Computed properties of Y2Cu2Ga2C (C2/m)

This crystal was built from Y2Co2Ga2C (C2/m; itself a constructed crystal) by replacing Co by Cu.

r2SCAN: meta-GGA DFT (VASP), gave the structure
PBEsol: plane-wave DFT (VASP), relaxed for itself
SOGGA: plane-wave DFT (VASP), relaxed for itself

Computing times, on virtual CPUs of a shared Intel Xeon server
Method | k-points | One run
r2SCAN (VASP) | 11×11×7 | 14 min on 16 CPUs
PBEsol (VASP) | 11×11×7 | 4.1 min on 12 CPUs
SOGGA (VASP) | 11×11×7 | 3.8 min on 16 CPUs
One run is the wall time to compute the 7-atom cell from scratch, at fixed geometry with those k-points, plus any analysis of its bands, orbitals and charges, which differs between methods.

The formation energy's elemental references include diamond-cubic C. SOGGA is a GGA for solids, which keeps the gradient expansion to second order. The density of states is a broadened average over interpolated bands, and can be 20% or more from the value at the Fermi level itself.

data_Y2Cu2Ga2C
_symmetry_space_group_name_H-M 'C2/m'
_symmetry_Int_Tables_number 12
_cell_length_a 11.304
_cell_length_b 3.642
_cell_length_c 7.186
_cell_angle_alpha 90
_cell_angle_beta 126.22
_cell_angle_gamma 90
loop_
_atom_site_label
_atom_site_fract_x
_atom_site_fract_y
_atom_site_fract_z
C1 0 0 0
Cu1 0.1976 0 0.0734
Ga1 0.1415 0 0.6735
Y1 0.5663 0 0.2751

Method | Formation energy (eV/atom) | Volume per atom (Å³) | Density of states at E_F (states/eV per atom)
r2SCAN | −0.415 | 17.05 | 0.44
PBEsol | −0.362 | 16.63 | 0.48
SOGGA | −0.352 | 16.48 | 0.48

It has no band gap in r2SCAN. The machine-learned potential SevenNet-0 has no result, as it relaxes the crystal to another structure.